Relaxed structures from a DFT study of an O vacancy near the interface of nitrided SiO2 on Si(001)

They can include metastable forms and reference structures, such as a clean host or a free molecule. Learned potentials proposed many of the starting structures, and made any amorphous part.

A reaction's end (H7N9O78Si169), relaxed in HSE06:
263
Lattice="12.1738 0 0 0 12.1738 0 0.1774 0.0424 29.7856" pbc="T T T"
O 0.739 5.745 0.153
O 4.884 9.832 0.184
O 7.22 2.592 0.333
Si 10.715 11.727 0.343
Si 1.622 0.293 0.374
Si 8.77 3.042 0.574
Si 4.022 5.372 0.575
Si 10.776 7.886 0.609
Si 6.377 10.359 0.62
Si 5.786 1.914 0.678
O 1.289 3.392 0.658
Si 8.505 6.99 0.742
Si 3.432 9.271 0.724
Si 0.073 6.335 1.57
Si 9.795 1.254 1.75
Si 1.411 2.199 1.769
Si 10.946 9.879 1.824
Si 4.855 3.658 1.92
Si 8.614 4.959 1.901
Si 3.754 7.285 1.889
Si 7.354 8.636 1.914
Si 6.105 0.031 2.01
Si 2.424 10.928 1.964
Si 11.641 1.838 3.118
Si 10.558 5.442 3.103
Si 1.835 6.754 3.135
Si 8.025 0.612 3.228
Si 6.737 4.322 3.211
Si 3.079 2.964 3.266
Si 5.557 7.913 3.252
Si 9.166 9.285 3.255
Si 0.601 10.301 3.254
Si 4.239 11.637 3.305
Si 0.032 0.021 4.54
Si 7.373 2.471 4.543
Si 11.051 3.648 4.533
Si 2.425 4.88 4.495
Si 9.851 7.326 4.453
Si 6.142 6.102 4.612
Si 1.246 8.503 4.597
Si 4.892 9.755 4.576
Si 3.695 1.238 4.7
Si 8.571 11.024 4.671
Si 9.2 3.079 5.897
Si 0.656 4.275 5.921
Si 4.261 5.485 5.891
Si 8.02 6.721 5.877
Si 11.593 7.915 5.928
Si 3.08 9.13 5.936
Si 6.713 10.377 5.948
Si 1.829 0.616 5.964
Si 5.566 1.858 5.959
Si 10.423 11.609 5.968
Si 6.129 0.02 7.315
Si 9.795 1.267 7.291
Si 1.25 2.465 7.3
Si 4.901 3.687 7.287
Si 8.59 4.906 7.269
Si 12.209 6.096 7.285
Si 3.679 7.296 7.285
Si 7.362 8.53 7.262
Si 11.007 9.748 7.293
Si 2.459 10.951 7.293
Si 7.974 0.627 8.641
Si 6.739 4.311 8.625
Si 5.524 7.91 8.622
Si 9.17 9.147 8.642
Si 4.284 11.579 8.644
Si 11.606 1.868 8.663
Si 3.074 3.07 8.657
Si 10.396 5.509 8.655
Si 1.855 6.703 8.657
Si 0.654 10.332 8.665
Si 3.664 1.229 9.993
Si 7.354 2.467 9.965
Si 11.013 3.699 10.015
Si 2.478 4.899 10.039
Si 6.133 6.117 10.024
Si 9.772 7.329 10.021
Si 1.239 8.507 10.042
Si 4.881 9.732 9.983
Si 8.564 10.968 9.999
Si 12.218 12.183 9.981
Si 5.513 1.852 11.292
Si 9.176 3.088 11.331
Si 6.71 10.345 11.319
Si 10.407 11.569 11.338
Si 1.849 0.602 11.365
Si 0.65 4.292 11.404
Si 4.306 5.536 11.405
Si 7.957 6.712 11.395
Si 11.576 7.928 11.412
Si 3.066 9.124 11.389
Si 9.816 1.252 12.632
Si 6.059 12.179 12.623
Si 1.285 2.438 12.718
Si 4.965 3.668 12.676
Si 8.569 4.867 12.75
Si 7.32 8.552 12.723
Si 2.401 10.936 12.744
Si 12.167 6.1 12.786
Si 3.686 7.352 12.82
Si 10.979 9.778 12.762
Si 7.929 0.646 13.853
Si 3.17 3.039 14.011
Si 4.251 11.553 14.024
Si 11.621 1.822 14.051
Si 6.755 4.232 14.105
Si 1.802 6.733 14.144
Si 9.125 9.195 14.082
Si 10.354 5.445 14.175
Si 5.556 7.963 14.17
Si 0.594 10.353 14.195
Si 2.496 4.829 15.346
Si 8.494 11.123 15.313
Si 3.736 1.211 15.38
Si 7.383 2.339 15.357
Si 9.678 7.34 15.417
Si 12.163 0.049 15.53
Si 11.012 3.572 15.509
Si 6.148 6.035 15.473
Si 4.953 9.864 15.512
Si 1.158 8.519 15.602
Si 5.739 1.243 16.618
Si 1.843 0.908 16.743
Si 9.335 2.39 16.672
Si 0.868 3.863 16.709
Si 4.154 5.805 16.685
Si 6.59 11.174 16.715
Si 10.085 12.164 16.687
Si 7.799 7.039 16.793
Si 3.195 8.882 16.775
Si 11.327 8.101 16.863
H 10.797 9.492 16.907
O 3.709 7.347 16.989
O 6.867 8.394 17.183
O 1.373 2.398 17.272
H 5.563 1.811 17.981
O 0.764 4.895 17.963
O 2.305 12.145 18.009
O 8.973 3.181 18.104
O 4.232 5.147 18.18
N 9.931 11.299 18.219
N 3.125 9.516 18.409
O 0.448 10.419 18.404
N 7.101 10.75 18.398
Si 6.681 9.075 18.684
Si 1.996 10.767 18.813
Si 8.308 6.704 19.066
Si 8.44 11.603 19.089
Si 11.12 7.491 19.209
Si 11.196 10.565 19.177
O 8.208 1.044 19.274
Si 8.372 2.647 19.513
Si 0.851 5.308 19.518
O 7.154 5.668 19.483
Si 4.353 8.843 19.504
O 7.784 8.209 19.561
Si 3.889 5.651 19.687
N 9.886 6.246 19.676
O 0.38 6.856 19.661
O 4.071 7.259 19.827
O 6.889 3.171 19.959
N 10.904 9.028 20.028
O 2.368 5.201 20.065
O 11.888 4.425 20.27
O 11.339 11.702 20.344
O 2.026 10.989 20.41
Si 6.536 4.643 20.553
O 8.762 11.121 20.606
Si 10.351 4.822 20.684
O 4.941 4.876 20.651
N 9.401 3.301 20.774
O 4.182 9.667 20.911
Si 10.095 11.674 21.384
Si 3.009 10.548 21.614
Si 10.759 9.036 21.774
O 7.328 4.975 21.931
O 9.83 0.901 22.036
H 6.944 10.006 21.98
O 10.482 5.328 22.24
H 6.389 9.547 22.164
Si 9.332 2.4 22.291
O 9.491 8.183 22.277
O 3.523 11.92 22.293
O 10.5 10.516 22.404
O 12.107 8.536 22.52
O 2.275 9.658 22.742
O 7.885 2.231 23.043
O 5.875 0.515 23.076
O 10.425 2.989 23.308
Si 7.063 5.639 23.38
Si 11.003 4.475 23.52
O 5.466 5.551 23.467
O 7.478 7.195 23.528
Si 4.342 0.307 23.553
O 0.437 4.452 23.608
Si 1.003 9.133 23.579
Si 8.78 8.149 23.739
Si 7.016 1.223 23.987
O 2.919 5.245 23.996
O 3.872 1.753 24.152
O 8.435 9.626 24.335
O 7.798 4.767 24.531
O 0.43 10.322 24.508
O 7.94 0.057 24.568
Si 4.391 5.431 24.633
O 1.397 7.93 24.58
Si 1.594 4.649 24.707
H 9.683 7.5 24.683
O 4.203 11.389 24.74
O 10.374 5.004 24.906
O 10.317 11.437 25.068
O 6.201 1.947 25.228
Si 8.764 10.987 25.16
Si 4.644 2.45 25.427
O 1.901 3.307 25.545
O 4.682 4.071 25.463
O 4.541 6.779 25.512
Si 8.977 4.627 25.64
Si 11.699 10.909 25.703
O 1.139 5.667 25.85
O 5.374 9.385 25.91
Si 0.898 7.232 25.951
Si 4.379 10.654 26.15
O 9.054 3.139 26.271
O 11.503 7.386 26.257
Si 5.272 7.857 26.475
O 0.357 12.039 26.494
O 2.998 10.009 26.713
O 8.4 10.777 26.718
O 8.714 5.649 26.839
O 6.745 7.359 26.828
O 11.299 9.838 26.838
N 3.789 2.054 26.894
Si 2.299 2.933 27.071
O 1.695 7.807 27.217
O 9.227 8.187 27.253
Si 10.825 8.389 27.318
O 4.853 11.755 27.258
O 10.808 1.494 27.479
Si 8.161 7.002 27.493
Si 9.405 2.266 27.599
O 1.164 2.009 27.708
Si 2.874 8.746 27.728
Si 12.25 0.839 27.758
H 7.283 1.346 27.834
O 4.291 7.948 27.761
N 8.248 1.048 27.878
Si 4.217 0.859 28.052
O 2.336 4.228 28.069
Si 8.465 11.55 28.137
O 11.339 8.126 28.813
O 9.545 3.304 28.853
O 9.888 11.327 28.903
O 2.958 0.44 28.984
O 5.353 1.49 29.017
O 7.324 10.85 29.046
O 7.97 6.78 29.066
H 5.105 5.619 29.202
O 2.58 9.19 29.239
N 0.222 0.117 29.349
Si 2.084 4.682 29.622

A reaction's end (H7N9O78Si169), relaxed in HSE06:
263
Lattice="12.1738 0 0 0 12.1738 0 0.1774 0.0424 29.7856" pbc="T T T"
O 0.732 5.749 0.157
O 4.878 9.837 0.19
O 7.21 2.591 0.331
Si 10.703 11.729 0.341
Si 1.616 0.293 0.376
Si 8.758 3.044 0.577
Si 4.017 5.377 0.579
Si 10.767 7.884 0.611
Si 6.372 10.364 0.622
Si 5.777 1.91 0.676
O 1.282 3.396 0.661
Si 8.494 6.997 0.746
Si 3.428 9.275 0.733
Si 0.065 6.336 1.574
Si 9.787 1.256 1.75
Si 1.405 2.201 1.768
Si 10.938 9.881 1.819
Si 4.848 3.658 1.917
Si 8.603 4.963 1.899
Si 3.748 7.288 1.894
Si 7.347 8.641 1.919
Si 6.099 0.034 2.013
Si 2.417 10.932 1.969
Si 11.634 1.84 3.116
Si 10.549 5.443 3.101
Si 1.828 6.757 3.137
Si 8.019 0.615 3.228
Si 6.729 4.323 3.209
Si 3.071 2.968 3.265
Si 5.551 7.917 3.255
Si 9.161 9.288 3.255
Si 0.591 10.303 3.253
Si 4.232 11.642 3.307
Si 12.198 0.023 4.539
Si 7.367 2.474 4.542
Si 11.043 3.65 4.531
Si 2.417 4.883 4.495
Si 9.844 7.328 4.452
Si 6.135 6.103 4.611
Si 1.238 8.506 4.596
Si 4.885 9.759 4.575
Si 3.688 1.242 4.699
Si 8.566 11.027 4.669
Si 9.194 3.081 5.896
Si 0.648 4.278 5.92
Si 4.255 5.489 5.888
Si 8.013 6.722 5.874
Si 11.586 7.918 5.926
Si 3.072 9.134 5.933
Si 6.708 10.38 5.945
Si 1.822 0.62 5.961
Si 5.559 1.862 5.956
Si 10.415 11.612 5.967
Si 6.123 0.024 7.309
Si 9.788 1.268 7.289
Si 1.243 2.468 7.298
Si 4.896 3.691 7.283
Si 8.583 4.907 7.267
Si 12.2 6.1 7.283
Si 3.673 7.301 7.281
Si 7.355 8.533 7.256
Si 10.999 9.751 7.29
Si 2.453 10.955 7.29
Si 7.964 0.633 8.636
Si 6.732 4.314 8.624
Si 5.518 7.915 8.618
Si 9.16 9.149 8.636
Si 4.281 11.58 8.639
Si 11.599 1.869 8.659
Si 3.07 3.073 8.652
Si 10.387 5.513 8.652
Si 1.85 6.707 8.65
Si 0.647 10.337 8.658
Si 3.664 1.231 9.985
Si 7.345 2.47 9.965
Si 11.004 3.7 10.008
Si 2.473 4.903 10.032
Si 6.125 6.122 10.018
Si 9.757 7.332 10.019
Si 1.234 8.512 10.031
Si 4.879 9.736 9.982
Si 8.553 10.972 9.989
Si 12.214 12.186 9.979
Si 5.506 1.849 11.295
Si 9.166 3.098 11.327
Si 6.708 10.35 11.322
Si 10.393 11.575 11.323
Si 1.853 0.603 11.358
Si 0.644 4.289 11.389
Si 4.301 5.541 11.398
Si 7.941 6.719 11.399
Si 11.57 7.932 11.396
Si 3.059 9.129 11.379
Si 9.811 1.26 12.618
Si 6.06 12.181 12.633
Si 1.293 2.441 12.705
Si 4.96 3.672 12.669
Si 7.309 8.56 12.734
Si 10.965 9.782 12.739
Si 2.406 10.939 12.74
Si 8.554 4.874 12.752
Si 12.155 6.097 12.759
Si 3.673 7.358 12.809
Si 7.934 0.659 13.856
Si 11.627 1.822 14.023
Si 3.171 3.047 14.01
Si 4.256 11.539 14.038
Si 6.738 4.232 14.109
Si 1.784 6.726 14.115
Si 9.132 9.19 14.082
Si 10.348 5.459 14.16
Si 5.528 7.984 14.174
Si 0.576 10.366 14.16
Si 2.481 4.838 15.342
Si 8.507 11.122 15.297
Si 3.753 1.216 15.37
Si 7.383 2.346 15.375
Si 9.672 7.336 15.433
Si 12.166 0.057 15.508
Si 11.017 3.578 15.463
Si 6.098 6.049 15.451
Si 1.103 8.515 15.537
Si 4.92 9.855 15.565
Si 5.752 1.214 16.625
Si 9.37 2.395 16.643
Si 1.849 0.928 16.71
Si 0.847 3.871 16.691
Si 4.118 5.839 16.685
Si 6.618 11.135 16.711
Si 10.097 12.177 16.677
Si 7.784 6.938 16.778
Si 3.079 8.887 16.755
Si 11.336 8.093 16.884
O 3.607 7.357 17.002
H 10.777 9.471 16.967
O 1.364 2.409 17.242
O 6.919 8.29 17.35
H 5.564 1.773 17.991
O 0.717 4.873 17.966
O 2.323 12.187 17.988
O 9.109 3.184 18.097
O 4.267 5.189 18.177
N 9.944 11.397 18.249
O 0.347 10.592 18.327
N 2.802 9.474 18.384
N 7.232 10.76 18.355
H 5.135 8.863 18.683
Si 7.288 9.075 18.762
Si 1.879 10.849 18.788
Si 8.572 6.617 18.954
O 8.688 8.266 19.098
Si 8.464 11.712 19.1
Si 11.253 7.475 19.238
Si 11.173 10.611 19.208
O 8.147 1.13 19.312
Si 8.426 2.728 19.491
Si 0.887 5.216 19.534
Si 3.933 8.765 19.485
N 10.074 6.127 19.637
Si 3.853 5.611 19.691
O 7.245 6.075 19.707
O 0.491 6.789 19.711
O 6.995 3.452 19.779
O 3.738 7.212 19.896
O 2.4 4.977 20.042
H 6.609 8.879 20.043
N 11.074 9.039 20.064
O 11.979 4.315 20.333
O 1.934 11.072 20.388
O 11.324 11.732 20.389
Si 6.621 4.84 20.539
O 5.018 4.997 20.632
O 8.762 11.167 20.607
Si 10.451 4.759 20.703
N 9.44 3.284 20.795
O 4.014 9.651 20.851
Si 10.088 11.68 21.428
Si 2.908 10.59 21.587
Si 10.78 9.027 21.784
O 7.359 4.952 21.975
O 9.826 0.891 22.114
O 10.53 5.319 22.241
O 9.453 8.209 22.217
Si 9.318 2.396 22.315
O 3.495 11.927 22.275
O 10.503 10.502 22.421
O 12.052 8.476 22.619
O 2.176 9.707 22.717
O 7.849 2.228 23.023
O 5.85 0.496 23.073
O 10.381 3.003 23.352
Si 7.068 5.645 23.402
Si 4.313 0.297 23.546
Si 11.001 4.476 23.545
O 5.469 5.565 23.475
O 7.485 7.202 23.532
O 0.432 4.422 23.632
Si 0.974 9.132 23.614
Si 8.779 8.172 23.702
Si 6.99 1.217 23.975
O 2.914 5.245 23.996
O 3.85 1.742 24.152
O 8.404 9.643 24.301
O 0.404 10.316 24.545
O 7.926 0.065 24.563
O 7.788 4.779 24.565
Si 4.387 5.431 24.634
H 9.72 7.551 24.628
O 1.447 7.953 24.611
Si 1.594 4.647 24.717
O 4.165 11.373 24.727
O 10.369 5.033 24.918
O 10.296 11.434 25.082
O 6.182 1.94 25.219
Si 8.74 10.989 25.153
Si 4.627 2.445 25.423
O 4.675 4.065 25.455
O 4.528 6.771 25.526
O 1.905 3.311 25.558
Si 8.978 4.638 25.658
Si 11.676 10.917 25.73
O 1.133 5.674 25.849
O 5.359 9.382 25.899
Si 0.914 7.241 25.962
Si 4.359 10.647 26.141
O 11.516 7.421 26.242
O 9.059 3.146 26.275
Si 5.267 7.857 26.475
O 0.343 12.054 26.499
O 2.984 10.001 26.718
O 8.371 10.774 26.711
O 6.744 7.362 26.817
N 3.783 2.053 26.898
O 8.717 5.65 26.866
O 11.283 9.86 26.878
Si 2.299 2.936 27.083
O 1.701 7.788 27.246
O 9.226 8.191 27.237
O 4.838 11.752 27.242
Si 10.822 8.395 27.32
O 10.804 1.505 27.494
Si 8.156 7.013 27.494
Si 9.398 2.27 27.603
O 1.161 2.016 27.722
Si 2.875 8.742 27.741
Si 12.244 0.849 27.768
H 7.275 1.347 27.806
O 4.298 7.955 27.77
N 8.239 1.05 27.868
Si 4.209 0.851 28.049
O 2.337 4.234 28.076
Si 8.451 11.551 28.13
O 11.327 8.104 28.812
O 9.532 3.309 28.857
O 9.873 11.334 28.901
O 2.95 0.433 28.982
O 5.346 1.477 29.016
O 7.314 10.853 29.045
O 7.956 6.809 29.069
H 5.099 5.624 29.204
O 2.577 9.193 29.247
N 0.214 0.119 29.354
Si 2.079 4.687 29.628

A reaction's end (H5N9O78Si169), relaxed in HSE06:
261
Lattice="12.1738 0 0 0 12.1738 0 0.1774 0.0424 29.7856" pbc="T T T"
O 0.74 5.748 0.153
O 4.885 9.834 0.182
O 7.221 2.593 0.332
Si 10.714 11.729 0.339
Si 1.62 0.296 0.372
Si 8.77 3.044 0.572
Si 4.022 5.374 0.575
Si 10.777 7.889 0.608
Si 6.379 10.361 0.616
Si 5.786 1.917 0.679
O 1.288 3.395 0.659
Si 8.505 6.993 0.742
Si 3.434 9.273 0.724
Si 0.073 6.337 1.569
Si 9.796 1.256 1.748
Si 1.411 2.201 1.769
Si 10.946 9.883 1.823
Si 4.856 3.661 1.921
Si 8.615 4.962 1.9
Si 3.755 7.288 1.89
Si 7.355 8.639 1.914
Si 6.106 0.033 2.008
Si 2.424 10.931 1.962
Si 11.641 1.84 3.117
Si 10.559 5.445 3.103
Si 1.836 6.756 3.135
Si 8.026 0.614 3.227
Si 6.739 4.324 3.211
Si 3.079 2.966 3.266
Si 5.559 7.916 3.252
Si 9.167 9.288 3.255
Si 0.601 10.303 3.253
Si 4.239 11.64 3.304
Si 0.033 0.023 4.54
Si 7.374 2.473 4.543
Si 11.052 3.651 4.532
Si 2.426 4.882 4.495
Si 9.852 7.329 4.453
Si 6.144 6.105 4.613
Si 1.246 8.506 4.596
Si 4.893 9.758 4.575
Si 3.697 1.24 4.699
Si 8.572 11.027 4.671
Si 9.201 3.081 5.898
Si 0.657 4.277 5.921
Si 4.263 5.487 5.891
Si 8.022 6.724 5.877
Si 11.594 7.918 5.928
Si 3.081 9.132 5.935
Si 6.715 10.38 5.949
Si 1.83 0.618 5.963
Si 5.567 1.86 5.959
Si 10.424 11.612 5.968
Si 6.131 0.023 7.316
Si 9.797 1.269 7.292
Si 1.252 2.467 7.3
Si 4.903 3.689 7.287
Si 8.592 4.908 7.269
Si 12.21 6.099 7.285
Si 3.681 7.299 7.285
Si 7.364 8.533 7.263
Si 11.009 9.751 7.294
Si 2.46 10.953 7.293
Si 7.976 0.63 8.642
Si 6.742 4.313 8.626
Si 5.526 7.912 8.622
Si 9.171 9.15 8.643
Si 4.286 11.581 8.644
Si 11.608 1.87 8.663
Si 3.076 3.072 8.658
Si 10.398 5.511 8.655
Si 1.857 6.705 8.657
Si 0.656 10.334 8.665
Si 3.667 1.231 9.994
Si 7.357 2.47 9.966
Si 11.016 3.702 10.016
Si 2.48 4.901 10.04
Si 6.135 6.119 10.025
Si 9.774 7.331 10.022
Si 1.242 8.51 10.043
Si 4.883 9.734 9.984
Si 8.566 10.971 10.001
Si 12.22 12.186 9.982
Si 5.515 1.854 11.293
Si 9.179 3.091 11.332
Si 6.712 10.347 11.32
Si 10.41 11.571 11.34
Si 1.851 0.605 11.366
Si 0.652 4.295 11.405
Si 4.308 5.538 11.406
Si 7.96 6.714 11.396
Si 11.579 7.931 11.414
Si 3.069 9.126 11.391
Si 9.819 1.255 12.633
Si 6.062 12.182 12.624
Si 1.288 2.44 12.72
Si 4.968 3.67 12.678
Si 7.322 8.554 12.724
Si 2.403 10.938 12.745
Si 8.572 4.87 12.752
Si 12.171 6.103 12.787
Si 3.689 7.354 12.821
Si 10.982 9.781 12.764
Si 7.932 0.649 13.854
Si 3.173 3.041 14.013
Si 4.253 11.555 14.026
Si 11.624 1.824 14.054
Si 6.758 4.235 14.107
Si 1.806 6.736 14.147
Si 9.127 9.198 14.083
Si 10.358 5.447 14.176
Si 5.559 7.966 14.172
Si 0.597 10.355 14.198
Si 2.499 4.831 15.348
Si 8.497 11.125 15.314
Si 3.738 1.213 15.382
Si 7.386 2.341 15.357
Si 9.683 7.343 15.417
Si 12.166 0.051 15.533
Si 11.015 3.574 15.512
Si 6.152 6.037 15.475
Si 4.955 9.867 15.513
Si 1.163 8.523 15.606
Si 5.742 1.246 16.619
Si 1.846 0.909 16.747
Si 9.337 2.392 16.673
Si 0.872 3.865 16.712
Si 4.157 5.808 16.688
Si 6.594 11.177 16.715
Si 10.088 12.166 16.69
Si 7.804 7.043 16.793
Si 3.2 8.886 16.78
Si 11.331 8.105 16.865
H 10.803 9.497 16.908
O 3.714 7.35 16.991
O 6.875 8.399 17.182
O 1.376 2.4 17.276
H 5.566 1.814 17.982
O 0.768 4.898 17.965
O 2.309 12.148 18.015
O 8.973 3.182 18.105
O 4.234 5.152 18.183
N 9.933 11.301 18.222
N 3.133 9.52 18.415
O 0.452 10.424 18.414
N 7.103 10.753 18.398
Si 6.686 9.079 18.683
Si 2.002 10.769 18.819
Si 8.31 6.707 19.067
Si 8.441 11.604 19.093
Si 11.121 7.494 19.21
Si 11.198 10.569 19.182
O 8.211 1.045 19.277
Si 8.373 2.649 19.514
Si 0.853 5.312 19.52
O 7.158 5.666 19.479
Si 4.364 8.848 19.509
O 7.783 8.211 19.566
Si 3.891 5.658 19.691
N 9.888 6.249 19.677
O 0.382 6.859 19.662
O 4.077 7.266 19.833
O 6.891 3.172 19.961
N 10.905 9.031 20.03
O 2.371 5.208 20.068
O 11.89 4.428 20.271
O 2.04 10.984 20.416
O 11.335 11.706 20.35
Si 6.539 4.646 20.553
O 8.757 11.118 20.609
Si 10.353 4.824 20.685
O 4.945 4.881 20.653
N 9.403 3.304 20.774
O 4.213 9.678 20.918
Si 10.088 11.674 21.388
Si 3.025 10.546 21.619
Si 10.762 9.04 21.776
O 7.331 4.984 21.928
O 9.82 0.902 22.04
O 10.483 5.331 22.24
Si 9.33 2.404 22.291
O 9.493 8.186 22.28
O 3.528 11.922 22.298
O 10.5 10.518 22.408
O 12.112 8.541 22.518
O 2.289 9.651 22.742
O 7.882 2.243 23.042
O 5.88 0.513 23.084
O 10.424 2.991 23.308
Si 7.061 5.649 23.376
Si 11.003 4.478 23.52
O 5.465 5.55 23.464
O 7.467 7.21 23.515
Si 4.345 0.311 23.558
O 0.437 4.454 23.607
Si 1.01 9.136 23.577
Si 8.766 8.165 23.734
Si 7.017 1.234 23.988
O 2.918 5.25 23.993
O 3.874 1.758 24.152
O 8.402 9.648 24.307
O 7.8 4.784 24.53
O 0.439 10.329 24.503
O 7.949 0.08 24.578
Si 4.39 5.436 24.63
O 1.395 7.933 24.582
Si 1.595 4.652 24.706
H 9.659 7.528 24.695
O 4.202 11.394 24.746
O 10.375 5.01 24.905
O 10.317 11.425 25.058
O 6.201 1.96 25.228
Si 8.759 10.994 25.151
Si 4.644 2.458 25.427
O 1.902 3.311 25.543
O 4.678 4.079 25.465
O 4.543 6.786 25.506
Si 8.977 4.635 25.639
Si 11.701 10.909 25.697
O 1.14 5.67 25.849
O 5.376 9.39 25.914
Si 0.897 7.234 25.951
Si 4.379 10.658 26.154
O 9.051 3.145 26.268
O 11.501 7.384 26.258
Si 5.273 7.861 26.473
O 0.352 12.042 26.489
O 2.998 10.011 26.716
O 8.401 10.775 26.711
O 8.717 5.654 26.841
O 6.746 7.362 26.826
O 11.303 9.837 26.831
N 3.788 2.058 26.894
Si 2.298 2.936 27.07
O 1.693 7.81 27.218
O 9.228 8.192 27.256
Si 10.826 8.391 27.318
O 4.853 11.759 27.261
O 10.806 1.498 27.475
Si 8.161 7.007 27.494
Si 9.402 2.269 27.595
O 1.162 2.011 27.704
Si 2.874 8.746 27.729
Si 12.247 0.842 27.754
H 7.281 1.345 27.828
O 4.29 7.947 27.759
N 8.246 1.049 27.872
Si 4.216 0.864 28.052
O 2.334 4.23 28.069
Si 8.465 11.55 28.13
O 9.542 3.306 28.85
O 11.34 8.132 28.813
O 9.888 11.329 28.898
O 2.956 0.446 28.983
O 5.352 1.495 29.017
O 7.326 10.85 29.041
O 7.968 6.784 29.067
H 5.105 5.621 29.201
O 2.581 9.189 29.24
N 0.221 0.12 29.345
Si 2.084 4.684 29.622
